Relaxed surfaces of ScNi8P2 (C2/m)

Miller indices refer to the conventional cell with roughly a = 10.6 Å, b = 3.6 Å, c = 8.4 Å, beta = 126.1°. A slab's termination, or an adsorbate's site, needn't be the most stable one. Unless it was free, the lattice is the bulk crystal's, which may come from another functional.

A (310) slab (40 Ni, 10 P and 5 Sc atoms), relaxed in r2SCAN:
55
Lattice="7.5448 0 0 3.4714 7.606 0 0 0 25.0799" pbc="T T F"
P 8.525 7.579 7.431
Ni 10.705 7.156 7.715
Ni 3.651 1.597 7.865
Ni 1.076 1.467 8.066
Ni 6.236 1.683 8.057
Ni 2.346 3.579 8.278
Ni 4.99 3.691 8.335
Ni 7.421 3.708 8.279
Sc 6.134 6.303 8.319
P 3.581 5.298 8.616
Ni 8.808 5.803 8.651
P 2.484 1.157 9.636
Ni 4.784 0.532 9.706
Ni 8.631 2.811 10.143
Ni 6.132 2.635 10.202
Ni 3.745 2.762 10.286
Sc 3.495 7.578 10.337
Ni 7.269 4.851 10.365
Ni 4.869 5.007 10.408
Ni 2.455 4.852 10.556
P 8.545 6.451 10.942
Ni 6.24 7.067 10.919
P 7.437 2.318 11.892
Ni 2.207 1.732 11.957
Ni 6.015 3.956 12.299
Ni 3.557 3.781 12.443
Sc 4.968 1.176 12.54
Ni 8.717 3.945 12.501
Ni 4.69 6.013 12.579
Ni 9.851 6.177 12.637
Ni 7.393 6.002 12.781
Ni 7.729 0.62 13.123
P 2.499 0.034 13.187
P 4.862 3.507 14.138
Ni 7.168 2.891 14.161
Ni 3.407 5.106 14.524
Sc 2.368 2.38 14.743
Ni 8.539 4.952 14.672
Ni 6.138 5.107 14.715
Ni 9.663 7.196 14.794
Ni 4.776 7.147 14.936
Ni 7.276 7.323 14.878
P 7.452 1.195 15.444
Ni 5.152 1.82 15.374
Ni 4.6 4.155 16.429
P 2.282 4.66 16.464
Ni 8.417 6.267 16.745
Sc 7.273 3.655 16.761
Ni 5.987 6.25 16.8
Ni 3.517 6.379 16.802
Ni 3.7 0.669 17.023
Ni 1.315 0.885 17.014
Ni 6.285 0.755 17.215
Ni 2.703 2.802 17.365
P 4.883 2.379 17.649

A (001) slab (16 Ni, 4 P and 2 Sc atoms), relaxed in r2SCAN:
22
Lattice="3.6001 0 0 -1.8 5.269 0 0 0 26.7735" pbc="T T F"
Ni 0 3.595 7.542
Ni 1.8 1.228 7.688
Ni 1.8 5.134 7.923
P 1.8 3.133 8.619
Ni 0 1.848 9.253
Sc 0 4.908 10.087
Ni 1.8 2.818 10.762
P 0 1.403 11.343
Ni 1.8 4.786 12.381
Ni 0 3.209 12.486
Ni 1.8 1.219 12.601
Ni 1.8 3.155 14.173
Ni 0 1.166 14.288
Ni 0 4.858 14.393
P 0 2.971 15.43
Ni 1.8 1.556 16.011
Sc 1.8 4.735 16.687
Ni 0 2.527 17.52
P 1.8 1.241 18.155
Ni 0 4.509 18.851
Ni 1.8 3.146 19.086
Ni 0 0.779 19.232

A (010) slab (48 Ni, 12 P and 6 Sc atoms), relaxed in r2SCAN:
66
Lattice="8.3608 0 0 2.0956 8.4733 0 0 0 23.9002" pbc="T T F"
P 7.364 3.684 7.361
P 3.093 4.79 7.361
Ni 3.015 0.309 7.524
Ni 1.016 2.974 7.49
Ni 9.44 5.5 7.49
Ni 7.442 8.165 7.524
Ni 5.888 2.116 7.565
Ni 3.481 2.692 7.565
Ni 6.975 5.782 7.565
Ni 4.568 6.357 7.565
Sc 0 0 7.666
P 6.304 0.62 9.217
Ni 1.8 1.541 9.236
Ni 7.774 2.175 9.201
Sc 5.228 4.237 9.191
Ni 2.683 6.298 9.201
Ni 8.656 6.932 9.236
P 4.153 7.854 9.217
Ni 4.299 1.359 9.287
Ni 2.273 3.924 9.28
Ni 8.183 4.55 9.28
Ni 6.158 7.114 9.287
Ni 2.963 0.298 11.035
Ni 5.897 2.065 11.036
Ni 4.559 6.408 11.036
Ni 7.494 8.175 11.035
Sc 0 0 11.064
Ni 3.441 2.688 11.077
Ni 0.937 2.894 11.057
P 7.297 3.651 11.059
P 3.16 4.822 11.059
Ni 9.52 5.58 11.057
Ni 7.015 5.785 11.077
P 6.292 0.586 12.841
Ni 4.292 1.343 12.843
Ni 1.787 1.549 12.823
Sc 5.228 4.237 12.837
Ni 8.669 6.925 12.823
Ni 6.165 7.13 12.843
P 4.164 7.888 12.841
Ni 7.692 2.171 12.865
Ni 2.266 3.939 12.866
Ni 8.191 4.535 12.866
Ni 2.764 6.302 12.865
Ni 2.955 0.313 14.62
Ni 0.929 2.877 14.613
Ni 9.527 5.596 14.613
Ni 7.502 8.16 14.62
Sc 0 0 14.709
Ni 5.815 2.061 14.699
Ni 3.428 2.695 14.664
P 7.285 3.617 14.683
P 3.171 4.856 14.683
Ni 7.028 5.778 14.664
Ni 4.641 6.412 14.699
Sc 5.228 4.237 16.234
Ni 1.747 1.545 16.335
Ni 7.701 2.121 16.335
Ni 2.756 6.353 16.335
Ni 8.709 6.928 16.335
Ni 4.212 1.263 16.41
Ni 2.213 3.928 16.376
Ni 8.243 4.545 16.376
Ni 6.244 7.21 16.41
P 6.225 0.553 16.539
P 4.231 7.92 16.539

A (20-1) slab (16 Ni, 4 P and 2 Sc atoms), relaxed in r2SCAN:
22
Lattice="3.6001 0 0 -1.8 6.7293 0 0 0 24.3604" pbc="T T F"
P 0 1.058 7.665
Ni 1.8 5.642 7.686
Ni 1.8 2.253 7.92
Ni 0 4.031 8.002
Ni 1.8 4.108 9.516
Sc 0 6.527 9.47
Ni 0 2.156 9.582
Ni 1.8 2.303 11.194
Ni 0 3.992 11.199
P 1.8 5.27 11.322
Ni 0 0.637 11.617
Ni 0 5.859 12.743
P 1.8 1.225 13.038
Ni 0 2.504 13.161
Ni 1.8 4.193 13.167
Ni 1.8 2.388 14.844
Ni 0 4.34 14.779
Sc 1.8 6.698 14.891
Ni 0 2.465 16.359
Ni 1.8 4.243 16.44
Ni 1.8 0.853 16.675
P 0 5.438 16.695
